Relaxed structures from a DFT study of interstitial Ta in In3AlAs4 (P-43m)

They can include metastable forms and reference structures, such as a clean host or a free molecule. Learned potentials proposed many of the starting structures, and made any amorphous part.

A periodic cell (Al6As24In18Ta, net moment 3 μB), relaxed in DD-RSH-CAM:
49
Lattice="-5.9727 -5.9727 5.9727 -5.9727 5.9727 5.9727 -5.9727 0 -11.9455" pbc="T T T"
As -7.461 1.384 -7.421
In -8.959 -2.896 -5.97
Al -11.927 -0.035 -5.989
Al -5.998 0.027 -5.96
In -9.035 2.906 -5.984
As -10.775 -4.373 -4.735
As -13.305 -1.512 -4.576
As -7.36 -1.436 -4.531
As -10.567 1.405 -4.511
As -4.599 1.455 -4.526
In -3.041 -0.027 -3.069
In -8.916 0.011 -3.038
In -11.914 3.054 -2.972
In -11.944 -2.976 -2.852
In -5.95 2.966 -2.836
As -10.435 -1.388 -1.459
As -4.569 -1.423 -1.46
As -13.4 1.374 -1.477
As -7.445 1.41 -1.386
As -10.516 4.564 -1.36
Al -0.092 0.03 -0.082
Al -11.864 -0.001 -0.006
Al -5.981 -0.012 0
In -8.972 2.99 0.046
In -8.989 -2.968 0.056
Ta -14.857 0.032 0.378
As -13.093 -1.702 1.207
As -7.393 -1.425 1.447
As -4.54 1.433 1.391
As -7.376 4.522 1.446
As -10.523 1.438 1.464
In -2.966 -0.015 2.889
In -5.979 -2.979 3.011
In -8.937 0.014 2.982
In -11.991 2.934 3.033
In -5.949 2.956 2.998
In -14.869 -0.005 3.075
As -7.478 -4.564 4.437
As -4.512 -1.395 4.484
As -10.481 -1.382 4.582
As -7.387 1.423 4.563
As -13.377 1.431 4.663
In -8.939 -3.008 5.942
In -8.979 2.996 5.924
Al -11.935 0.001 6.017
As -7.387 4.511 7.342
As -10.539 1.484 7.38
In -8.918 0.003 8.758
As -10.463 -1.328 10.464

A periodic cell (Al6As24In18Ta, charge +2, net moment 3 μB), relaxed in DD-RSH-CAM:
49
Lattice="-5.9727 -5.9727 5.9727 -5.9727 5.9727 5.9727 -5.9727 0 -11.9455" pbc="T T T"
As -7.358 1.398 -7.424
In -8.935 -2.84 -5.956
Al -11.918 0.024 -5.988
In -8.936 2.829 -5.957
Al -5.967 0.025 -5.926
As -13.305 -1.455 -4.583
As -10.531 -4.507 -4.502
As -7.372 -1.393 -4.489
As -10.526 1.401 -4.493
As -4.529 1.461 -4.532
In -11.9 3.098 -3.075
In -2.996 0.019 -2.965
In -11.95 -2.885 -2.875
In -8.93 0.023 -2.944
As -13.31 1.478 -1.45
As -10.462 -1.398 -1.367
As -4.541 -1.409 -1.423
As -7.394 1.452 -1.394
As -10.55 4.525 -1.363
In -8.92 -2.97 0.049
Ta -14.899 0.004 0.01
Al -11.885 0.038 0.015
Al -5.957 0.006 0.015
In -8.948 2.984 0.035
As -1.456 -1.4 1.399
As -4.518 1.45 1.421
As -7.423 4.601 1.42
As -13.366 -1.462 1.492
As -7.367 -1.414 1.453
As -10.493 1.442 1.472
In -6.049 2.961 2.887
In -5.958 -2.975 3
In -8.907 0.019 2.994
In -2.985 0.022 2.975
In -11.916 2.998 3.001
In -11.819 -3.02 3.121
In -14.922 -0.01 3.162
As -7.386 -4.528 4.53
As -4.534 -1.396 4.525
As -10.456 -1.367 4.583
As -13.339 1.471 4.576
As -7.374 1.463 4.56
In -8.964 3 5.947
Al -6.007 -5.939 5.99
In -8.937 -2.991 5.964
Al -11.926 0.02 5.991
As -10.507 1.467 7.404
In -8.913 -0.008 8.815
As -10.494 -1.449 10.494

A periodic cell (Al6As24In18Ta, charge +3, net moment 2 μB), relaxed in HSE06:
49
Lattice="-5.9727 -5.9727 5.9727 -5.9727 5.9727 5.9727 -5.9727 0 -11.9455" pbc="T T T"
As -7.376 1.359 -7.442
In -8.956 -2.802 -5.973
Al -5.955 -0.004 -5.956
In -8.95 2.826 -6.01
As -10.494 -4.535 -4.561
As -4.527 1.438 -4.572
As -7.343 -1.427 -4.515
As -10.504 1.371 -4.533
In -11.855 3.047 -3.101
In -8.909 -0.011 -2.989
In -2.999 -0.012 -3
In -11.992 -2.941 -2.901
In -5.862 2.886 -2.877
As -4.533 -1.439 -1.451
As -10.45 -1.448 -1.449
As -13.377 1.438 -1.442
As -7.405 1.409 -1.416
As -10.533 4.493 -1.397
In -8.918 -2.99 0.016
Ta -14.881 -0.023 -0.025
Al -11.8 -0.015 -0.005
Al -5.956 -0.028 -0.011
Al -0.09 -0.002 -0.018
In -8.924 2.97 0.008
As -13.332 -1.435 1.43
As -7.369 -1.443 1.423
As -10.467 1.431 1.44
As -4.507 1.419 1.39
As -7.401 4.571 1.411
In -6.059 2.889 2.854
In -5.967 -3.014 2.96
In -8.908 -0.016 2.965
In -3 -0.014 2.953
In -11.905 2.963 2.981
In -14.927 -0.012 3.143
As -7.403 -4.551 4.495
As -10.478 -1.407 4.525
As -4.566 -1.423 4.485
As -13.335 1.445 4.548
As -7.387 1.433 4.546
As -4.553 4.537 4.518
In -8.951 -3.011 5.922
Al -5.953 0 5.934
In -8.96 2.983 5.928
Al -11.927 -0.015 5.953
As -7.342 -1.493 7.335
As -10.512 1.441 7.362
As -7.426 4.524 7.389
In -8.95 -0.059 8.76
